Relaxed surfaces of VCr3B8 (Pm)

Miller indices refer to the conventional cell with roughly a = 5.0 Å, b = 2.9 Å, c = 6.7 Å, beta = 104.6°. A slab's termination, or an adsorbate's site, needn't be the most stable one. Unless it was free, the lattice is the bulk crystal's, which may come from another functional.

A (10-1) slab (24 B, 9 Cr and 3 V atoms), relaxed in PBEsol with the first 12 atoms held:
36
Lattice="2.8984 0 0 0 7.2439 0 0 0 26.7319" pbc="T T F"
B 0 1.802 11.735
Cr 1.449 0.105 11.789
B 0 5.684 11.863
B 1.449 5.288 12.597
Cr 0 3.641 12.708
B 1.449 1.969 12.761
B 1.449 0.661 13.961
V 0 6.193 14.014
B 1.449 4.526 14.093
B 0 4.146 14.845
Cr 1.449 2.509 14.912
B 0 0.822 14.997
B 0 0.772 7.364
Cr 1.449 2.32 7.507
B 0 3.847 7.551
B 1.449 0.217 7.927
B 1.449 4.318 8.212
Cr 0 5.914 8.348
B 1.449 2.975 9.512
V 0 1.256 9.568
B 1.449 6.848 9.605
B 0 6.457 10.376
B 0 3.14 10.549
Cr 1.449 4.823 10.486
Cr 1.449 5.027 16.222
B 0 6.729 16.181
B 0 3.365 16.327
Cr 0 1.347 17.129
B 1.449 2.977 17.095
B 1.449 6.923 17.198
V 0 3.955 18.401
B 1.449 5.584 18.52
B 1.449 2.389 18.784
B 0 6.097 19.135
Cr 1.449 0.332 19.186
B 0 1.835 19.318

A (10-1) slab (24 B, 9 Cr and 3 V atoms), relaxed in PBEsol with the first 12 atoms held:
36
Lattice="2.8984 0 0 0 7.2439 0 0 0 26.7237" pbc="T T F"
B 1.449 0.661 11.735
V 0 6.193 11.788
B 1.449 4.526 11.867
B 0 4.146 12.619
Cr 1.449 2.509 12.686
B 0 0.822 12.771
Cr 1.449 5.021 14.017
B 0 6.719 13.963
B 0 3.356 14.091
B 1.449 2.961 14.826
Cr 0 1.314 14.937
B 1.449 6.886 14.989
V 0 1.124 7.431
B 1.449 6.778 7.366
B 1.449 2.724 7.548
B 0 6.25 7.909
B 0 3.137 8.233
Cr 1.449 4.737 8.358
B 0 1.773 9.514
Cr 1.449 0.095 9.575
B 0 5.691 9.6
B 1.449 5.286 10.36
B 1.449 1.959 10.535
Cr 0 3.641 10.499
V 0 3.871 16.216
B 1.449 5.586 16.184
B 1.449 2.199 16.333
Cr 1.449 0.196 17.131
B 0 1.814 17.114
B 0 5.777 17.201
Cr 1.449 2.763 18.368
B 0 4.375 18.515
B 0 1.248 18.816
B 1.449 4.845 19.166
Cr 0 6.386 19.181
B 1.449 0.672 19.329

A (111) slab (40 B, 15 Cr and 5 V atoms), relaxed in PBEsol with the first 24 atoms held:
60
Lattice="5.8017 0 0 0 7.24 0 0 0 24.5071" pbc="T T F"
B 0.001 6.47 10.408
B 2.902 6.476 10.411
B 0.006 3.111 10.547
B 2.897 3.096 10.533
Cr 1.453 4.811 10.487
V 4.349 4.807 10.482
B 0.004 1.786 11.741
B 2.905 1.77 11.733
Cr 1.439 0.096 11.794
Cr 4.37 0.103 11.818
B 0.006 5.685 11.889
B 2.9 5.712 11.898
B 1.454 5.316 12.637
B 4.354 5.31 12.634
V 2.901 3.646 12.709
Cr 0.005 3.65 12.714
B 1.449 1.936 12.76
B 4.36 1.951 12.774
B 1.457 0.609 13.96
B 4.357 0.626 13.968
Cr 2.922 6.183 14.044
Cr 5.792 6.176 14.02
B 4.36 4.525 14.115
B 1.452 4.552 14.125
B 2.901 0.747 7.393
B 0 0.773 7.416
Cr 1.469 2.28 7.543
Cr 4.334 2.272 7.535
B 2.897 3.818 7.526
B 0.004 3.746 7.626
B 1.455 0.202 7.934
B 4.347 0.198 7.932
B 1.467 4.278 8.222
B 4.335 4.27 8.196
V 0 5.891 8.319
Cr 2.901 5.906 8.363
B 1.452 2.917 9.527
B 4.353 2.891 9.523
Cr 0.015 1.241 9.606
Cr 2.889 1.24 9.589
B 1.454 6.849 9.622
B 4.351 6.869 9.628
V 1.456 2.495 14.937
Cr 4.353 2.502 14.923
B 0.002 4.146 14.905
B 2.909 4.147 14.886
B 0.002 0.789 15.001
B 2.911 0.811 14.987
Cr 1.465 5.089 16.148
Cr 4.349 5.088 16.149
B 0.002 6.679 16.315
B 2.912 6.691 16.261
B 2.907 3.544 16.545
B 0.009 3.569 16.612
B 1.472 7.136 16.946
Cr 2.914 1.449 16.984
B 4.342 7.126 16.969
V 0.002 1.451 17.092
B 1.472 3.018 17.146
B 4.345 3.013 17.12

A (100) slab (24 B, 9 Cr and 3 V atoms), relaxed in PBEsol with the first 12 atoms held:
36
Lattice="2.8984 0 0 0 6.6346 0 0 0 28.405" pbc="T T F"
Cr 0 5.256 12.144
B 1.449 0.207 12.576
B 0 3.239 12.656
B 1.449 4.052 13.305
B 0 0.43 13.388
Cr 1.449 2.018 13.837
Cr 1.449 5.897 14.536
B 0 0.834 15.009
B 1.449 3.889 15.072
B 0 4.703 15.733
B 1.449 1.034 15.819
V 0 2.655 16.261
Cr 0 4.082 7.596
B 1.449 5.573 7.652
B 0 1.995 8.181
B 0 6.043 8.285
B 1.449 2.779 8.366
Cr 1.449 0.751 9.059
Cr 1.449 4.644 9.693
B 0 6.179 10.101
B 1.449 2.643 10.225
B 0 3.448 10.868
B 1.449 6.384 10.948
V 0 1.385 11.386
Cr 0 6.517 17.01
B 1.449 1.492 17.438
B 0 4.489 17.529
B 1.449 5.293 18.155
B 0 1.726 18.281
Cr 1.449 3.265 18.7
Cr 1.449 0.519 19.3
B 1.449 5.135 20.039
B 0 1.871 20.067
B 0 5.918 20.139
B 1.449 2.278 20.739
V 0 3.807 20.919

A (10-2) slab (32 B, 12 Cr and 4 V atoms), relaxed in PBEsol with the first 18 atoms held:
48
Lattice="2.8984 0 0 0 10.5569 0 0 0 26.2742" pbc="T T F"
B 0 5.24 11.089
V 0 7.446 11.199
B 1.449 0.156 11.338
B 1.449 9.02 11.874
Cr 0 1.693 11.995
B 0 3.902 12.091
B 1.449 3.234 12.59
Cr 1.449 5.443 12.726
B 0 8.728 12.881
B 0 7.005 13.393
Cr 1.449 10.294 13.516
B 1.449 1.911 13.624
B 0 1.25 14.146
V 0 3.456 14.256
B 1.449 6.723 14.394
B 1.449 5.031 14.93
Cr 0 8.261 15.052
B 0 10.47 15.147
Cr 1.449 7.728 7.534
B 1.449 9.914 7.47
B 0 9.195 7.703
V 0 0.791 8.156
B 1.449 4.218 8.293
B 1.449 2.439 8.618
B 0 3.41 8.595
Cr 0 5.597 8.987
B 0 7.897 8.975
B 1.449 7.219 9.514
Cr 1.449 9.428 9.679
B 0 2.09 9.871
B 0 0.409 10.305
Cr 1.449 3.703 10.463
B 1.449 5.907 10.582
B 1.449 9.798 15.654
Cr 1.449 1.472 15.777
B 0 4.773 15.95
B 0 3.087 16.392
Cr 1.449 6.288 16.566
B 1.449 8.469 16.699
B 0 7.79 17.256
V 0 10.1 17.317
B 1.449 2.789 17.594
B 0 1.788 17.676
B 1.449 1.02 17.973
Cr 0 4.4 18.026
B 0 6.485 18.539
B 1.449 5.749 18.735
Cr 1.449 7.934 18.693
